Relaxed crystal structures

CaTiN2 (I-42d), relaxed in HSE06:
{"group": "I-42d", "cell": {"a": 5.35, "c": 7.978}, "sites": [["Ti", "4a", 0, 0, 0], ["Ca", "4b", 0, 0, 0.5], ["N", "8d", 0.1756, 0.25, 0.125]]}

CaAl2TiN4 (R-3m), relaxed in HSE06:
{"group": "R-3m", "cell": {"a": 3.099, "c": 31.932}, "sites": [["Ti", "3a", 0, 0, 0], ["Ca", "3b", 0, 0, 0.5], ["Al", "6c", 0, 0, 0.2444], ["N", "6c", 0, 0, 0.3005], ["N", "6c", 0, 0, 0.1149]]}

Ca2TiO4 (Fd-3m), relaxed in HSE06:
{"group": "Fd-3m", "origin": 2, "cell": {"a": 9.087}, "sites": [["Ti", "8a", 0.125, 0.125, 0.125], ["Ca", "16d", 0.5, 0.5, 0.5], ["O", "32e", 0.2421, 0.2421, 0.2421]]}

Li2CaTiO4 (I-42m), relaxed in HSE06:
{"group": "I-42m", "cell": {"a": 5.149, "c": 6.762}, "sites": [["Ti", "2a", 0, 0, 0], ["Ca", "2b", 0, 0, 0.5], ["Li", "4d", 0, 0.5, 0.25], ["O", "8i", 0.2081, 0.2081, 0.1475]]}

Ca2TiGeO6 (R3), relaxed in HSE06:
{"group": "R3", "cell": {"a": 5.217, "c": 15.047}, "sites": [["Ca", "3a", 0, 0, 0.364], ["Ca", "3a", 0, 0, 0.6349], ["Ti", "3a", 0, 0, 0.1553], ["Ge", "3a", 0, 0, 0.8455], ["O", "9b", 0.3289, 0.0618, 0.2411], ["O", "9b", 0.6857, 0.9525, 0.7632]]}

CaAlTiN3 (Cc), relaxed in HSE06:
{"group": "Cc", "cell": {"a": 10.247, "b": 5.885, "c": 5.178, "beta": 90}, "sites": [["Ca", "4a", 0, 0.317, 0], ["Al", "4a", 0.1699, 0.8426, 0.0299], ["Ti", "4a", 0.8245, 0.8355, 0.0247], ["N", "4a", 0.1987, 0.868, 0.3883], ["N", "4a", 0.7958, 0.8609, 0.3913], ["N", "4a", -0.0024, 0.2668, 0.4834]]}

CaAl2TiN4 (Pc), relaxed in HSE06:
{"group": "Pc", "cell": {"a": 6.853, "b": 5.656, "c": 5.069, "beta": 90.04}, "sites": [["Ca", "2a", 0, 0.3118, 0], ["Al", "2a", 0.2617, 0.8456, 0.0304], ["Al", "2a", 0.4837, 0.3302, 0.022], ["Ti", "2a", 0.7281, 0.8342, 0.0241], ["N", "2a", -0.0126, 0.2637, 0.4764], ["N", "2a", 0.2847, 0.8518, 0.3945], ["N", "2a", 0.4876, 0.3482, 0.4009], ["N", "2a", 0.7022, 0.8485, 0.4018]]}

CaGaTiN3 (Cc), relaxed in HSE06:
{"group": "Cc", "cell": {"a": 10.344, "b": 5.952, "c": 5.24, "beta": 89.9}, "sites": [["Ca", "4a", 0, 0.3181, 0], ["Ga", "4a", 0.1697, 0.8403, 0.0292], ["Ti", "4a", 0.8264, 0.8366, 0.0249], ["N", "4a", 0.1984, 0.8611, 0.395], ["N", "4a", 0.8011, 0.8643, 0.3873], ["N", "4a", -0.0047, 0.2743, 0.4765]]}

CaAlTiN3 (Cc), relaxed in PBEsol:
{"group": "Cc", "cell": {"a": 10.252, "b": 5.891, "c": 5.144, "beta": 89.99}, "sites": [["Ca", "4a", 0, 0.3176, 0], ["Al", "4a", 0.1696, 0.842, 0.0289], ["Ti", "4a", 0.825, 0.8359, 0.0235], ["N", "4a", 0.1972, 0.8666, 0.3907], ["N", "4a", 0.7979, 0.8591, 0.3929], ["N", "4a", -0.0021, 0.2705, 0.4816]]}

CaAlTiN3 (P21), relaxed in HSE06:
{"group": "P2_1", "cell": {"a": 5.964, "b": 5.175, "c": 5.866, "beta": 120.44}, "sites": [["Ca", "2a", 0.3102, 0, 0.3221], ["Al", "2a", 0.0079, 0.0298, 0.6636], ["Ti", "2a", 0.6675, 0.025, 0.014], ["N", "2a", 0.0661, 0.3877, 0.6608], ["N", "2a", 0.6696, 0.3917, 0.0673], ["N", "2a", 0.2659, 0.4838, 0.2653]]}

CaAlTiN3 (Cmcm), relaxed in HSE06:
{"group": "Cmcm", "cell": {"a": 3.107, "b": 10.978, "c": 8.654}, "sites": [["Ca", "4c", 0, 0.7569, 0.25], ["Ti", "4a", 0, 0, 0], ["Al", "4c", 0, 0.4893, 0.25], ["N", "8f", 0, 0.3924, 0.0774], ["N", "4c", 0, 0.0794, 0.25]]}
